Relaxed structures from a DFT study of gaseous GaMe(OMe)2; name: dimethoxo(methyl)gallium

They can include metastable forms and fragments. An ion may have rearranged or come apart. Learned potentials proposed many of the starting structures.

The neutral form of GaMe(OMe)2 (3 C, 1 Ga, 9 H and 2 O atoms, singlet), relaxed in ωB97X-D3(BJ):
15
pbc="F F F"
Ga 0.044 -0.335 0.424
C 1.428 -0.416 1.787
H 2.408 -0.62 1.33
H 1.498 0.543 2.322
H 1.204 -1.211 2.513
C 1.04 1.793 -1.104
O 0.019 0.836 -0.929
H 0.615 2.813 -1.085
H 1.825 1.744 -0.324
H 1.534 1.652 -2.082
C -2.352 -1.35 -0.608
O -1.353 -1.433 0.392
H -2.423 -2.312 -1.146
H -3.333 -1.149 -0.142
H -2.153 -0.555 -1.347

The cation of GaMe(OMe)2 (3 C, 1 Ga, 9 H and 2 O atoms, charge +1, doublet), relaxed in ωB97X-D3(BJ):
15
pbc="F F F"
Ga -0.032 -0.663 0.782
C 1.492 -0.532 1.93
H 2.409 -0.719 1.351
H 1.539 0.476 2.369
H 1.411 -1.277 2.733
C 0.743 1.64 -1.209
O -0.113 0.558 -0.734
H 0.193 2.587 -1.142
H 1.621 1.66 -0.551
H 1.048 1.426 -2.242
C -2.332 -1.273 -0.621
O -1.557 -1.481 0.486
H -2.131 -1.917 -1.487
H -3.352 -0.923 -0.421
H -0.941 0.437 -1.244

The anion of GaMe(OMe)2 (3 C, 1 Ga, 9 H and 2 O atoms, charge -1, doublet), relaxed in ωB97X-D3(BJ):
15
pbc="F F F"
Ga 0.721 -0.622 0.351
C 1.424 -0.616 2.237
H 2.489 -0.331 2.273
H 0.842 0.114 2.828
H 1.309 -1.612 2.697
C 0.578 1.518 -1.576
O 0.62 1.172 -0.233
H 0.717 2.615 -1.698
H 1.371 1.026 -2.182
H -0.39 1.265 -2.066
C -1.948 -0.895 -0.547
O -1.049 -1.267 0.444
H -1.633 -1.212 -1.568
H -2.942 -1.36 -0.364
H -2.109 0.205 -0.595
